Relaxed structures: amorphous Ti40Al36La24 oxide

A learned potential made each cell by melting and quenching, and DFT then relaxed it at 0 K.

A cell of the glass, with its volume free (Al13La9O63Ti15), relaxed in r2SCAN+rVV10:
100
Lattice="10.5922 0 0 0 10.5922 0 0 0 10.5922" pbc="T T T"
O 0.691 7.366 0.195
O 0.611 1.159 0.484
O 8.899 6.544 0.524
O 3.249 7.162 0.469
Ti 3.409 10.567 0.521
O 9.211 2.647 0.642
Al 6.255 4.338 0.747
Ti 9.229 4.733 0.716
O 8.53 10.537 0.726
O 4.856 9.507 0.816
O 3.759 1.896 0.872
Ti 5.032 7.303 0.927
Ti 7.709 1.492 1.1
Ti 1.808 5.806 1.176
O 0.378 4.597 1.32
O 6.871 8.149 1.437
La 0.233 9.387 1.507
O 5.901 5.794 1.683
O 6.518 2.96 1.764
O 3.104 4.889 1.997
Ti 0.123 2.123 2.087
Al 3.322 3.147 2.058
O 2.58 10.135 2.076
Ti 7.83 6.846 2.348
O 8.318 4.941 2.36
O 1.802 2.506 2.695
O 1.451 7.012 2.722
O 4.232 7.579 2.814
O 7.263 0.93 2.893
O 10.503 0.574 3.011
O 9.371 7.755 2.967
O 9.404 2.775 3.241
La 5.885 9.433 3.243
Al 6.018 2.277 3.373
O 4.458 3.177 3.378
O 6.799 7.056 3.854
Ti 2.765 8.055 3.851
La 4.826 5.489 4.043
Ti 10.549 6.596 3.998
Al 8.612 4.103 4.074
O 1.266 9.16 4.069
La 2.498 0.801 4.241
O 0.807 4.941 4.177
O 5.158 0.886 4.261
O 6.944 3.482 4.497
O 8.994 5.734 4.686
La 9.005 0.98 4.905
O 3.978 9.211 4.873
O 2.919 6.858 5.278
O 6.914 9.699 5.317
O 0.301 7.322 5.617
O 2.056 2.893 5.671
O 9.568 3.285 5.657
Ti 0.641 4.007 5.67
Al 0.566 9.219 5.725
O 0.69 0.441 5.795
Ti 5.556 0.164 6.06
O 4.764 4.051 6.08
La 7.741 7.308 6.062
Al 6.412 3.36 6.265
O 3.856 1.232 6.443
O 6.836 1.628 6.421
O 5.424 6.962 6.353
O 9.471 9.291 6.393
Al 4.037 8.162 6.494
Al 3.534 2.941 6.615
O 2.027 8.86 6.73
Al 1.662 6.934 6.829
O 7.226 4.63 7.127
O 1.233 5.112 7.101
O 4.932 9.528 7.3
La 2.141 0.355 7.908
O 3.213 7.087 7.922
Al 9.221 9.849 8.02
O 7.669 0.014 8.124
O 5.77 2.793 8.24
O 8.514 6.383 8.193
O 3.301 3.343 8.331
La 5.019 5.471 8.287
O 0.67 7.314 8.333
Al 7.177 1.692 8.399
Al 8.364 4.525 8.518
O 10.413 0.333 8.639
O 8.661 2.653 8.56
O 0.908 2.706 8.773
Al 1.152 4.454 8.787
O 3.927 0.716 9.346
O 9.026 8.681 9.313
O 10.031 4.826 9.369
Ti 9.73 7.012 9.412
Ti 10.186 1.861 9.608
Ti 4.481 2.484 9.565
Ti 2.156 7.602 9.588
O 5.614 7.238 9.811
O 2.094 5.41 9.881
La 6.72 9.409 9.881
O 2.24 9.432 9.95
O 7.534 4.527 10.147
O 6.571 1.358 10.168
O 4.808 4.127 10.402

A cell of the glass, with its volume free (Al13La9O63Ti15), relaxed in r2SCAN+rVV10:
100
Lattice="10.7836 0 0 0 10.7836 0 0 0 10.7836" pbc="T T T"
O 8.362 4.095 0.044
Ti 7.822 8.345 0.1
O 1.547 6.562 0.23
Ti 5.376 1.968 0.278
Ti 0.26 5.159 0.275
O 7.697 6.563 0.368
O 3.602 9.886 0.402
O 7.155 1.9 0.541
Al 2.358 8.379 0.554
O 9.424 1.055 0.712
Ti 10.616 10.493 0.826
O 5.176 3.733 0.952
O 1.307 1.129 1.052
O 6.557 9.27 1.093
O 1.386 3.927 1.17
O 3.866 7.564 1.272
Al 4.847 9.086 1.406
O 10.107 5.708 1.642
O 1.35 9.19 1.746
O 4.996 1.382 1.96
La 7.962 4.905 2.345
O 9.661 9.925 2.294
La 7.777 0.588 2.454
La 2.788 0.554 2.809
Ti 5.016 3.297 2.813
Al 1.919 4.232 2.796
O 3.158 3.004 2.868
La 10.513 7.745 2.874
O 9.262 2.811 2.97
O 5.434 5.237 2.977
O 4.325 9.573 2.988
O 8.279 7.103 3.219
O 1.977 5.934 3.28
O 6.687 2.832 3.441
La 3.555 7.702 4.007
O 0.449 0.919 4.103
O 7.02 9.538 4.146
O 0.885 3.868 4.18
Ti 10.385 2.539 4.275
Al 7.436 7.874 4.503
O 4.627 3.764 4.813
Ti 5.763 5.308 4.849
O 5.81 7.186 4.801
O 7.734 1.082 4.889
O 7.43 4.719 4.919
O 4.964 0.866 5.046
O 10.646 6.437 5.046
O 10.366 9.028 4.995
Al 7.581 2.871 5.128
Al 1.29 5.448 5.055
O 2.289 9.819 5.059
Al 0.568 10.411 5.289
Ti 6.501 10.665 5.439
O 2.724 1.588 5.709
O 9.333 2.955 5.734
O 2.929 6.11 5.654
Ti 4.257 2.419 5.998
Al 9.975 7.672 6.057
O 8.19 7.824 6.137
O 4.871 9.377 6.155
Ti 3.537 10.59 6.242
O 6.512 2.764 6.677
O 1.187 4.677 6.74
O 5.479 5.536 6.769
O 0.185 0.195 6.904
Al 2.828 5.206 7.157
O 7.055 10.633 7.254
O 3.817 3.743 7.404
La 5.998 7.736 7.516
O 4.493 1.243 7.614
O 10.71 7.9 7.659
La 10.245 3.706 7.843
Ti 6.179 4.293 7.892
O 2.737 10.312 7.942
O 7.959 4.76 8.198
Al 1.25 0.439 8.262
Ti 6.572 1.342 8.294
La 9.278 9.883 8.366
O 1.726 2.098 8.549
O 2.73 6.325 8.5
Al 3.566 2.564 8.762
O 8.306 1.752 8.867
Ti 1.116 7.134 8.96
O 5.584 2.935 9.139
O 7.533 8.421 9.128
O 4.695 8.711 9.128
O 5.932 5.614 9.347
O 10.584 5.704 9.316
Ti 4.095 10.319 9.426
O 0.214 0.067 9.605
O 5.831 0.371 9.687
O 1.722 8.622 9.708
O 2.808 3.803 9.916
Al 7.646 5.353 9.878
O 3.583 1.463 10.205
O 10.595 3.086 10.167
Al 8.752 2.379 10.544
Ti 1.541 2.452 10.575
La 3.983 5.573 10.712
O 9.521 8.998 10.712

A cell of the glass, with its volume free (Al13La9O61Ti14), relaxed in r2SCAN+rVV10:
97
Lattice="10.7568 0 0 0 10.7568 0 0 0 10.7568" pbc="T T T"
O 8.464 6.798 0.191
Al 7.264 8.036 0.308
O 1.602 8.614 0.433
O 7.588 9.833 0.449
O 6.457 3.02 0.578
O 4.268 8.136 0.586
O 2.943 5.627 0.782
Al 8.152 3.093 0.868
O 0.828 0.405 1.295
O 4.465 1.306 1.29
Al 4.847 3.013 1.256
O 0.917 3.497 1.328
O 0.05 6.186 1.355
O 9.078 1.687 1.524
O 9.8 8.899 1.508
Al 9.095 6.175 1.7
Ti 0.177 1.969 1.936
O 8.485 4.502 1.934
Ti 1.481 5.256 1.907
O 6.644 7.604 1.876
La 5.312 10.09 2.107
Ti 8.939 10.308 2.064
La 4.648 6.406 2.373
O 4.587 4.077 2.58
O 2.245 6.83 2.935
La 1.059 8.945 2.906
O 3.238 10.002 3.066
O 7.575 9.676 3.156
O 8.818 6.686 3.384
O 10.018 10.543 3.533
O 0.356 2.162 3.731
O 1.505 4.678 3.699
Ti 7.812 4.688 3.702
Ti 7.332 7.929 3.799
O 5.512 8.295 4.027
O 6.961 3.115 4.076
O 6.533 5.859 4.132
O 3.95 6.117 4.724
Ti 2.026 6.238 4.846
Ti 3.286 10.505 4.831
O 4.881 0.661 4.931
La 4.764 3.684 4.937
O 8.991 4.255 5.013
O 0.793 7.558 5.01
O 1.434 10.612 4.987
Ti 1.059 3.361 5.069
Ti 10.458 0.663 5.249
O 8.614 1.123 5.358
Al 4.658 7.616 5.384
O 3.347 8.752 5.441
O 2.659 2.774 5.538
Ti 7.892 2.65 5.726
O 7.806 8.099 5.654
O 0.965 5.033 6.035
La 9.573 6.342 6.076
O 0.143 2.284 6.253
O 6.225 2.249 6.503
O 10.392 10.469 6.822
O 3.347 0.19 6.894
Ti 5.153 0.709 6.922
O 2.761 6.505 6.935
O 5.194 4.697 6.957
O 5.405 7.428 6.963
La 1.712 8.917 7.143
O 8.286 3.448 7.399
Ti 7.197 8.099 7.473
Al 4.376 6.09 7.639
O 6.155 10.12 7.61
O 0.263 7.168 7.665
La 2.052 1.979 7.916
Al 1.393 5.592 7.866
O 8.067 6.674 7.888
O 2.47 4.163 8.372
O 10.617 4.7 8.368
Al 9.744 0.07 8.463
O 4.742 1.722 8.533
O 8.497 9.309 8.509
Ti 9.637 3.264 8.637
La 6.228 3.649 8.735
O 10.606 1.688 8.84
O 8.158 0.985 9.019
O 3.282 8.427 8.98
O 4.563 5.707 9.347
O 0.205 9.852 9.355
Ti 7.128 10.365 9.367
O 6.38 8.231 9.512
O 1.787 6.263 9.567
Al 4.745 8.86 9.769
O 2.569 0.573 9.871
Al 3.149 4.763 9.907
La 10.383 7.519 9.855
O 8.649 3.669 10.072
Al 4.15 1.243 10.232
O 5.25 10.504 10.163
O 3.901 3.213 10.495
Al 2.774 7.46 10.482
Al 1.372 10.299 10.597

A cell of the glass, with its volume free (Al14La8O63Ti15), relaxed in r2SCAN+rVV10:
100
Lattice="10.7752 0 0 0 10.7752 0 0 0 10.7752" pbc="T T T"
Ti 0.9 3.115 0.087
O 4.797 2.143 0.322
O 10.549 6.471 0.266
O 2.223 4.573 0.427
Ti 6.417 6.349 0.518
Ti 4.016 3.747 0.616
Al 1.515 6.284 0.809
O 7.846 7.689 0.815
Ti 7.637 9.608 0.791
O 3.493 9.879 0.799
O 8.033 5.147 0.938
O 10.349 3.925 1.144
O 5.081 7.523 1.129
O 8.314 1.97 1.153
Al 9.125 6.529 1.234
O 5.406 4.848 1.256
O 9.273 9.842 1.357
O 1.385 2.33 1.771
O 1.956 7.706 1.783
Ti 8.539 3.593 1.913
O 6.576 10.082 2.211
Ti 2.433 9.348 2.258
O 1.154 5.395 2.55
La 10.015 0.632 2.781
O 4.062 3.39 2.839
Ti 0.657 3.602 2.862
O 9.51 6.513 2.957
O 7.08 3.509 3.083
O 1.16 10.308 3.133
Ti 5.583 4.936 3.159
O 6.822 6.3 3.19
La 6.055 1.326 3.3
O 9.714 3.024 3.298
O 4.219 6.108 3.643
La 5.425 8.259 3.584
O 3.455 9.413 3.75
Ti 0.346 6.139 4.098
O 8.309 0.432 4.348
Al 8.345 6.77 4.295
O 1.743 2.634 4.39
Ti 3.529 3.229 4.58
O 0.285 4.517 4.817
O 5.413 4.061 4.891
O 1.784 7.029 4.933
O 7.563 8.257 4.864
O 4.197 1.592 5.006
O 10.533 1.308 5.24
Al 3.409 6.293 5.204
O 5.879 10.547 5.186
O 10.007 7.042 5.335
Al 7.508 9.945 5.263
O 7.95 5.474 5.419
La 1.986 10.737 5.409
Al 0.442 2.917 5.769
Ti 7.019 3.958 5.755
O 3.057 4.655 5.77
O 7.31 2.154 6.026
O 4.515 7.368 6.027
O 0.054 9.382 6.226
Ti 9.015 1.3 6.257
Al 5.04 0.885 6.526
Ti 0.716 7.63 6.47
O 9.676 3.179 6.774
O 8.249 10.366 6.783
O 3.822 10.41 6.943
O 2.346 8.322 7.141
O 1.382 2.201 7.164
Al 4.161 8.65 7.269
O 6.543 4.513 7.368
O 0.922 6.003 7.455
La 7.245 6.805 7.475
O 4.345 2.316 7.594
O 5.923 8.756 7.653
Al 9.762 9.605 7.689
O 10.048 0.613 7.927
O 6.079 0.651 8.061
La 2.651 4.105 8.113
Al 9.552 3.966 8.37
O 0.09 8.21 8.426
O 9.156 5.7 8.497
O 8.417 8.685 8.494
Ti 6.972 9.898 8.629
Al 0.816 1.191 8.692
Al 1.906 8.579 8.916
La 6.124 2.957 9.005
O 1.635 10.387 8.973
Ti 0.046 6.364 9.076
O 0.327 4.214 9.246
O 3.731 8.683 9.151
O 8.477 2.904 9.251
La 3.793 0.525 9.464
O 6.279 6.32 9.597
O 2.156 2.225 9.659
O 4.346 4.308 9.715
O 1.829 6.973 9.856
O 7.984 0.11 10.053
O 5.998 9.514 10.239
Al 8.91 1.546 10.269
O 10.649 1.58 10.271
Al 4.528 8.675 10.737

A cell of the glass, with its volume free (Al13La9O63Ti15), relaxed in r2SCAN+rVV10:
100
Lattice="10.8299 0 0 0 10.8299 0 0 0 10.8299" pbc="T T T"
O 1.84 5.625 0.004
La 10.823 3.788 0.077
O 3.799 0.945 0.226
Al 8.511 6.036 0.204
O 7.284 9.883 0.271
O 1.189 10.749 0.423
O 4.644 3.965 0.451
O 6.881 5.497 0.54
Al 3.505 2.664 0.751
O 9.748 5.578 1.338
O 2.661 8.356 1.252
O 6.238 1.125 1.411
Ti 4.418 7.971 1.423
Ti 7.819 2.237 1.476
Al 1.617 9.681 1.721
O 0.022 8.807 1.755
O 8.771 0.434 1.85
O 5.354 9.522 1.964
O 9.59 2.694 2.116
O 1.194 4.06 2.122
Ti 7.199 10.165 2.252
La 1.757 6.297 2.355
O 3.412 2.658 2.506
O 4.231 6.675 2.578
O 7.209 3.422 2.663
O 8.069 8.716 2.953
O 2.267 10.534 3.051
La 4.353 0.633 3.318
Ti 9.735 1.314 3.421
La 5.352 4.569 3.359
Ti 10.136 8.642 3.442
La 9.239 4.768 3.522
O 0.562 1.809 3.663
Ti 1.825 3.339 3.701
O 6.999 0.331 3.775
O 3.035 4.844 4.045
O 9.548 7.054 4.022
O 7.199 5.916 4.098
O 1.037 8.24 4.127
O 10.037 10.385 4.136
Ti 7.554 7.635 4.504
O 0.595 4.514 4.604
O 5.41 2.243 4.674
O 5.873 8.216 4.702
O 8.829 2.283 4.812
La 1.402 0.066 5.193
Ti 6.969 1.62 5.168
O 2.595 2.165 5.158
O 3.89 10.172 5.381
O 3.176 7.16 5.526
Al 4.407 8.489 5.573
Al 3.396 5.399 5.688
Al 1.49 7.709 5.729
O 5.027 4.935 5.966
O 8.422 8.446 6.044
O 7.127 3.17 6.382
Al 8.929 3.275 6.43
O 9.363 4.971 6.381
O 6.979 0.267 6.466
O 10.798 2.907 6.525
Al 0.437 4.731 6.458
O 0.58 6.543 6.563
O 1.528 9.122 6.726
Al 2.73 2.731 6.824
O 2.326 4.473 6.764
Al 8.364 10.038 6.846
O 9.889 0.164 6.991
Al 5.631 3.782 7.15
O 4.712 8.5 7.305
O 4.376 2.542 7.409
La 4.742 0.126 7.607
O 1.746 1.592 7.805
Ti 10.586 1.615 7.831
La 9.482 6.908 7.9
O 8.954 2.642 8.129
Al 1.619 8.958 8.458
O 8.08 9.448 8.504
O 0.601 4.915 8.567
O 6.348 4.149 8.786
O 4.112 5.583 8.803
O 6.409 7.056 8.84
O 2.562 7.511 8.827
Ti 4.55 7.525 8.834
O 2.636 10.316 8.966
Ti 2.168 5.674 9.119
O 0.022 8.646 9.059
Al 7.988 3.657 9.192
O 6.04 1 9.366
O 8.901 5.142 9.535
O 10.811 1.302 9.653
Ti 7.072 8.57 9.696
O 5.186 9.264 9.743
Ti 1.927 0.928 9.91
Ti 5.486 5.168 10.271
O 2.141 2.734 10.464
O 8.541 7.693 10.459
La 9.779 9.975 10.596
O 8.214 2.817 10.687
Ti 5.541 0.158 10.758
O 4.77 6.954 10.781

A cell of the glass, with its volume free (Al13La9O61Ti14), relaxed in r2SCAN+rVV10:
97
Lattice="10.626 0 0 0 10.626 0 0 0 10.626" pbc="T T T"
Ti 6.418 7.068 0.105
Ti 9.124 8.264 0.091
Ti 0.803 3.392 0.304
O 7.378 8.807 0.272
O 6.432 0.987 0.376
O 3.188 2.331 0.473
La 4.632 4.257 0.502
O 9.933 9.97 0.598
O 2.019 4.852 0.913
Ti 3.519 0.614 1.093
O 7.237 4.236 1.096
Ti 0.999 6.512 1.314
O 8.614 1.926 1.518
O 2.525 7.452 1.471
O 5.385 6.654 1.595
O 10.174 7.707 1.625
O 1.998 10.597 1.578
O 4.633 9.543 1.92
O 0.811 3.068 2.297
La 10.624 0.726 2.475
La 6.678 0.162 2.624
Ti 7.885 3.389 2.551
Ti 3.702 8.191 2.625
O 3.858 4.315 2.699
Al 2.117 4.367 2.71
O 7.729 7.384 2.774
O 0.748 5.607 2.908
O 4.074 1.229 3.019
Al 9.261 8.17 3.041
O 6.54 2.476 3.279
O 8.779 9.862 3.272
O 8.935 4.747 3.448
Ti 6.221 6.599 3.368
O 2.504 8.974 3.843
Ti 10.49 3.941 3.942
O 9.368 2.347 4.047
O 6.411 4.966 3.995
O 4.589 7.297 4.057
Ti 3.312 0.212 4.284
O 10.265 8.052 4.44
O 1.536 0.786 4.474
O 1.87 4.024 4.48
La 4.565 3.367 4.579
Al 1.314 8.138 4.937
O 4.886 9.718 4.856
O 7.1 0.603 5.132
O 6.811 7.377 5.22
Al 8.464 1.662 5.418
O 1.964 6.702 5.547
O 4.043 1.212 5.718
O 10.377 4.387 5.729
La 8.008 5.259 5.854
Ti 5.225 8.099 5.885
La 8.577 9.125 5.929
Al 1.54 5.087 5.988
Al 5.627 0.264 6.104
Al 0.806 0.558 6.061
O 9.679 0.567 6.091
O 1.227 9.409 6.249
O 8.062 2.824 6.664
O 5.945 4.151 6.68
O 3.089 4.36 6.763
O 9.202 7.114 6.852
O 6.361 9.308 6.865
O 1.193 1.867 7.128
O 4.864 6.672 7.127
O 3.858 9.014 7.458
O 5.892 1.202 7.608
Ti 4.51 4.825 7.722
O 0.684 5.558 7.689
Al 6.527 2.834 7.836
Al 2.093 9.027 7.757
La 10.074 3.094 8.05
O 8.704 5.118 8.334
Ti 9.842 6.558 8.419
Al 3.973 7.445 8.515
O 2.189 7.506 8.585
La 2.952 1.79 8.661
O 1.359 10.289 8.695
O 4.864 3.323 8.784
O 9.688 8.583 9.015
Al 1.812 5.721 9.101
O 8.861 0.871 9.225
O 3.627 5.689 9.232
O 7.521 3.082 9.335
O 1.596 3.837 9.28
La 5.958 10.1 9.28
Ti 10.458 0.037 9.662
O 6.296 5.531 9.743
O 5.179 7.923 9.708
O 3.869 0.056 9.987
Al 7.993 4.735 10.07
O 0.467 6.395 10.123
O 0.561 1.621 10.325
O 8.431 6.54 10.404
Al 7.919 1.785 10.5
O 9.76 3.936 10.516
